Relaxed crystal structures

Cs2AgNbTe4 (Fddd), relaxed in r2SCAN+rVV10:
{"group": "Fddd", "origin": 2, "cell": {"a": 6.409, "b": 15.115, "c": 26.616}, "sites": [["Ag", "8a", 0.125, 0.125, 0.125], ["Nb", "8b", 0.625, 0.125, 0.125], ["Cs", "16g", 0.125, 0.125, 0.4431], ["Te", "32h", 0.8552, 0.2265, 0.1833]]}

Cs2AgVTe4 (Fddd), relaxed in r2SCAN+rVV10:
{"group": "Fddd", "origin": 2, "cell": {"a": 6.335, "b": 15.012, "c": 26.15}, "sites": [["Ag", "8a", 0.125, 0.125, 0.125], ["V", "8b", 0.625, 0.125, 0.125], ["Cs", "16g", 0.125, 0.125, 0.4419], ["Te", "32h", 0.8445, 0.2231, 0.1826]]}

Cs2AgPaTe4 (Fddd), relaxed in r2SCAN:
{"group": "Fddd", "origin": 2, "cell": {"a": 6.827, "b": 15.74, "c": 28.042}, "sites": [["Ag", "8a", 0.125, 0.125, 0.125], ["Pa", "8b", 0.625, 0.125, 0.125], ["Cs", "16g", 0.125, 0.125, 0.4451], ["Te", "32h", 0.8774, 0.2311, 0.1808]]}

Cs2AgSbTe4 (Fddd), relaxed in r2SCAN:
{"group": "Fddd", "origin": 2, "cell": {"a": 6.938, "b": 15.273, "c": 25.541}, "sites": [["Ag", "8a", 0.125, 0.125, 0.125], ["Sb", "8b", 0.625, 0.125, 0.125], ["Cs", "16g", 0.125, 0.125, 0.4376], ["Te", "32h", 0.8596, 0.2258, 0.1882]]}

Cs4Ag2TaSbTe8 (C2), relaxed in r2SCAN+rVV10:
{"group": "C2", "cell": {"a": 8.136, "b": 12.95, "c": 13.448, "beta": 114.96}, "sites": [["Sb", "2a", 0, 0, 0], ["Ta", "2b", 0, -0.0032, 0.5], ["Ag", "4c", 0.0027, -0.0112, 0.2679], ["Cs", "2a", 0, 0.6135, 0], ["Cs", "2b", 0, 0.6301, 0.5], ["Cs", "4c", 0.4703, 0.8607, 0.2434], ["Te", "4c", 0.2039, 0.1228, 0.1763], ["Te", "4c", 0.1836, 0.8646, 0.9236], ["Te", "4c", 0.2058, 0.1139, 0.6653], ["Te", "4c", 0.2156, 0.8763, 0.4511]]}

KBaAgSnTe4 (I222), relaxed in r2SCAN:
{"group": "I222", "cell": {"a": 8.428, "b": 8.538, "c": 7.579}, "sites": [["Ba", "2a", 0, 0, 0], ["K", "2c", 0, 0, 0.5], ["Sn", "2d", 0, 0.5, 0], ["Ag", "2b", 0.5, 0, 0], ["Te", "8k", 0.1768, 0.6785, 0.2356]]}

KBaAgGeTe4 (I222), relaxed in r2SCAN+rVV10:
{"group": "I222", "cell": {"a": 8.26, "b": 8.389, "c": 7.414}, "sites": [["Ba", "2a", 0, 0, 0], ["K", "2c", 0, 0, 0.5], ["Ge", "2d", 0, 0.5, 0], ["Ag", "2b", 0.5, 0, 0], ["Te", "8k", 0.173, 0.6723, 0.2239]]}
